Na2CdSiSeS3 (Cmm2)

This crystal was built from Na2CdSiSe4 (I-42m; itself a constructed crystal) by replacing 75% of the Se by S in an ordered pattern, then rearranging the S and Se atoms into a pattern of space group Cmm2.

Method
The geometry is from HSE06 (VASP, 450 eV cutoff) under symmetry constraints. Values from r2SCAN (VASP) follow a separate relaxation.

Computing times, on virtual CPUs of a shared Intel Xeon server
Method | k-points | One run
HSE06 (VASP) | 3×3×3 | 4.6 min on 16 CPUs
r2SCAN (VASP) | 4×4×4 | 3.8 min on 2 CPUs
SOGGA11-X (VASP) | 2×2×2 | 3.6 min on 4 CPUs
One run is the wall time to compute the 16-atom cell from scratch, at fixed geometry with those k-points, plus any analysis of its bands, orbitals and charges, which differs between methods. Semilocal runs correct the energies, forces and stresses of HSE06 (VASP) for a coarse k-mesh, and a single run's time leaves them out.

The formation energy's elemental references include the S8 molecule. The HSE06 k-mesh is coarse, which can put its gap about 0.05 eV off.

Structure
The crystal is orthorhombic (Cmm2). Its primitive cell in POSCAR format:
Na2CdSiSeS3
1.0
-0.0823 -0.0823 -6.5241
0.0509 7.3234 -0.093
7.3224 0.132 -0.094
Na Si S Se Cd
4 2 6 2 2
Direct
0.0312 0.9926 0.5152
0.5254 0.4926 0.0152
0.0312 0.4926 0.0152
0.5254 0.9926 0.5152
0.4966 0.9926 0.0152
0.0092 0.4926 0.5152
0.6953 0.1586 0.8492
0.2024 0.66 0.3478
0.2972 0.1553 0.178
0.6953 0.8266 0.1812
0.2024 0.3252 0.6827
0.2972 0.8299 0.8525
0.7975 0.667 0.6896
0.7975 0.3182 0.3409
0.9959 0.9926 0.0152
0.4986 0.4926 0.5152

Properties
Band gap (eV): HSE06 gives 3.30, r2SCAN gives 2.84
Formation energy (eV/atom): HSE06 gives −0.947, r2SCAN gives −1.026
Volume per atom (Å³): HSE06 gives 21.87, r2SCAN gives 21.59
Harmonic-mean electron mass (m_e): r2SCAN gives 0.304

In HSE06 the gap is direct in this ordered cell; the valence edge is mainly Se p and S p. SOGGA11-X typically makes a semiconductor's gap 1.6 eV too wide. The hybrid SOGGA11-X in the program VASP disagrees on the band gap, giving 5.17 eV.

Stability
At 0 K, the machine-learned potential PET-OMat-S finds a vibration that is very soft or unstable. In HSE06 another ordering, of space group Cmc21, lies 3 meV/atom lower.